Relaxed crystal structures

SrBAsO5 (P31), relaxed in r2SCAN:
{"group": "P3_1", "cell": {"a": 7.092, "c": 6.883}, "sites": [["Sr", "3a", -0.0015, 0.4066, 0], ["As", "3a", -0.0041, 0.4057, 0.502], ["B", "3a", 0.0935, 0.1075, 0.3113], ["O", "3a", -0.0548, 0.9546, 0.4502], ["O", "3a", 0.1384, 0.6055, 0.6561], ["O", "3a", 0.1561, 0.342, 0.3577], ["O", "3a", 0.3227, 0.1373, 0.3237], ["O", "3a", 0.5677, 0.4064, 0.673]]}

LiBTeO5 (P-1), relaxed in r2SCAN:
{"group": "P-1", "cell": {"a": 5.005, "b": 5.107, "c": 6.986, "alpha": 108.24, "beta": 106.65, "gamma": 99.8}, "sites": [["Li", "2i", 0.8163, 0.1196, 0.2961], ["Te", "1h", 0.5, 0.5, 0.5], ["Te", "1e", 0.5, 0.5, 0], ["B", "2i", 0.8207, 0.1722, 0.7419], ["O", "2i", 0.4053, 0.6146, 0.757], ["O", "2i", 0.12, 0.2434, 0.898], ["O", "2i", 0.7753, 0.8683, 0.5969], ["O", "2i", 0.1897, 0.6453, 0.3866], ["O", "2i", 0.3962, 0.8211, 0.1552]]}

LiBTeO5 (P21/c), relaxed in r2SCAN:
{"group": "P2_1/c", "cell": {"a": 6.513, "b": 7.701, "c": 6.994, "beta": 117.77}, "sites": [["Li", "4e", 0.2285, 0.8983, 0.318], ["Te", "4e", 0.7515, 0.7454, 0.5008], ["B", "4e", 0.2483, 0.9252, 0.7445], ["O", "4e", 0.7466, 0.8557, 0.749], ["O", "4e", 0.4338, 0.8123, 0.9064], ["O", "4e", 0.075, 0.7945, 0.6037], ["O", "4e", 0.6659, 0.9746, 0.3836], ["O", "4e", 0.8588, 0.9664, 0.1548]]}

PbBAsO5 (P31), relaxed in r2SCAN:
{"group": "P3_1", "cell": {"a": 7.158, "c": 6.931}, "sites": [["Pb", "3a", -0.0028, 0.3967, 0], ["As", "3a", -0.0042, 0.4024, 0.5006], ["B", "3a", 0.0932, 0.1064, 0.312], ["O", "3a", -0.0535, 0.9547, 0.4517], ["O", "3a", 0.1371, 0.6046, 0.6503], ["O", "3a", 0.1537, 0.337, 0.3584], ["O", "3a", 0.3173, 0.1321, 0.3233], ["O", "3a", 0.5756, 0.4121, 0.6725]]}

MgBAsO5 (P21/c), relaxed in r2SCAN:
{"group": "P2_1/c", "cell": {"a": 6.063, "b": 7.762, "c": 6.58, "beta": 115.21}, "sites": [["Mg", "4e", 0.2461, 0.9045, 0.3], ["As", "4e", 0.7541, 0.7447, 0.503], ["B", "4e", 0.253, 0.9347, 0.7498], ["O", "4e", 0.7504, 0.8424, 0.7516], ["O", "4e", 0.4362, 0.8181, 0.9172], ["O", "4e", 0.0772, 0.8057, 0.5926], ["O", "4e", 0.6456, 0.9618, 0.3812], ["O", "4e", 0.8673, 0.958, 0.1449]]}

LiBTeO5 (Cc), relaxed in r2SCAN:
{"group": "Cc", "cell": {"a": 6.466, "b": 7.753, "c": 6.977, "beta": 117.44}, "sites": [["Li", "4a", 0.98, 0.1496, 0.32], ["Te", "4a", 0.4938, 1.0028, 0.5352], ["B", "4a", -0.0052, 0.1777, 0.7857], ["O", "4a", 0.4946, 0.1045, 0.7865], ["O", "4a", 0.1747, 0.0573, 0.9399], ["O", "4a", 0.8167, 0.0551, 0.6339], ["O", "4a", 0.3929, 0.2184, 0.3959], ["O", "4a", 0.5951, 0.2182, 0.171]]}

BiGeBO5 (P31), relaxed in r2SCAN:
{"group": "P3_1", "cell": {"a": 6.92, "c": 6.802}, "sites": [["Bi", "3a", 0.0023, 0.4156, 0], ["Ge", "3a", -0.0026, 0.4214, 0.4998], ["B", "3a", 0.1013, 0.1163, 0.3031], ["O", "3a", -0.0666, 0.9534, 0.4351], ["O", "3a", 0.1425, 0.6196, 0.6771], ["O", "3a", 0.1619, 0.3525, 0.3474], ["O", "3a", 0.3262, 0.1369, 0.3267], ["O", "3a", 0.5464, 0.3906, 0.6483]]}

CaBAsO5 (C2/c), relaxed in r2SCAN:
{"group": "C2/c", "cell": {"a": 6.226, "b": 8.164, "c": 6.577, "beta": 114.41}, "sites": [["Ca", "4e", 0, 0.3457, 0.25], ["B", "4e", 0, 0.6917, 0.25], ["As", "4a", 0, 0, 0], ["O", "4e", 0, 0.0768, 0.25], ["O", "8f", 0.0986, 0.2071, 0.6199], ["O", "8f", 0.1865, 0.4232, 0.9116]]}

CaBAsO5 (P21/c), relaxed in r2SCAN:
{"group": "P2_1/c", "cell": {"a": 4.964, "b": 7.493, "c": 9.788, "beta": 92.5}, "sites": [["Ca", "4e", 0.9913, 0.1107, 0.3175], ["As", "4e", 0.4669, 0.2683, 0.0769], ["B", "4e", 0.5353, 0.4065, 0.334], ["O", "4e", 0.2327, 0.4122, 0.0271], ["O", "4e", 0.6638, 0.288, 0.4451], ["O", "4e", 0.6923, 0.3404, 0.2039], ["O", "4e", 0.3232, 0.0838, 0.1447], ["O", "4e", 0.2638, 0.4011, 0.3163]]}
